Relaxed crystal structures

SnMo6S8 (P2/m), relaxed in r2SCAN:
{"group": "P2/m", "cell": {"a": 5.839, "b": 3.207, "c": 14.229, "beta": 96.51}, "sites": [["Sn", "1c", 0, 0, 0.5], ["Mo", "1a", 0, 0, 0], ["Mo", "1e", 0.5, 0.5, 0], ["Mo", "2m", 0.1223, 0, 0.2281], ["Mo", "2n", 0.5276, 0.5, 0.2225], ["S", "2m", 0.3584, 0, 0.1054], ["S", "2n", 0.8691, 0.5, 0.1201], ["S", "2m", 0.7715, 0, 0.3152], ["S", "2n", 0.2809, 0.5, 0.343]]}
